Relaxed structures from a DFT study of the gas-phase protolysis CoCp2 + HI → CoCpI + CpH

They can include metastable forms and fragments. Learned potentials proposed many of the starting structures.

A free molecule (5 C, 1 Co, 5 H and 1 I atoms, quartet), relaxed in ωB97X-D3(BJ):
12
pbc="F F F"
Co 0.609 -1.127 0.384
C 0.873 0.885 -0.413
H 1.856 1.289 -0.654
C 0.213 0.978 0.849
H 0.605 1.463 1.744
C -1.048 0.328 0.733
H -1.785 0.213 1.528
C -1.17 -0.166 -0.595
H -2.013 -0.73 -0.992
C 0.015 0.176 -1.303
H 0.233 -0.071 -2.343
I 1.612 -3.239 1.062

The products' complex (10 C, 1 Co, 11 H and 1 I atoms, doublet), relaxed in ωB97X-D3(BJ):
23
pbc="F F F"
Co 0.47 -0.489 -0.854
C -0.119 -0.715 2.21
H -0.197 -1.424 3.055
C -0.094 -1.5 0.918
H 0.52 -2.392 0.781
C -1.251 -1.225 0.205
H -1.66 -1.837 -0.6
C -2.021 -0.203 0.947
H -2.966 0.222 0.602
C -1.378 0.102 2.089
H -1.701 0.836 2.833
C -0.283 1.49 -1.182
H -1.33 1.776 -1.095
C 0.369 1.032 -2.335
H -0.082 0.863 -3.312
C 1.726 0.706 -1.978
H 2.471 0.287 -2.653
C 1.925 1.041 -0.61
H 2.844 0.909 -0.04
C 0.672 1.452 -0.099
H 0.458 1.737 0.93
I 0.842 -2.554 -2.209
H 0.785 -0.114 2.397

An intermediate (10 C, 1 Co, 11 H and 1 I atoms, doublet), relaxed in ωB97X-D3(BJ):
23
pbc="F F F"
Co 0.034 0.19 0.143
C 0.974 1.356 -1.286
H 1.751 2.077 -1.029
C -0.45 1.619 -1.274
H -0.914 2.569 -1.007
C -1.117 0.431 -1.577
H -2.199 0.3 -1.618
C -0.135 -0.633 -1.951
H -0.214 -1.012 -2.985
C 1.168 0.009 -1.596
H 2.131 -0.5 -1.654
C -0.868 -0.935 1.638
H -1.629 -1.684 1.419
C 0.522 -1.177 1.628
H 0.983 -2.138 1.401
C 1.185 0.081 1.854
H 2.265 0.23 1.866
C 0.204 1.089 2.064
H 0.389 2.145 2.256
C -1.063 0.472 1.867
H -2.029 0.978 1.893
I -0.677 -3.833 -0.666
H -0.312 -1.632 -1.386
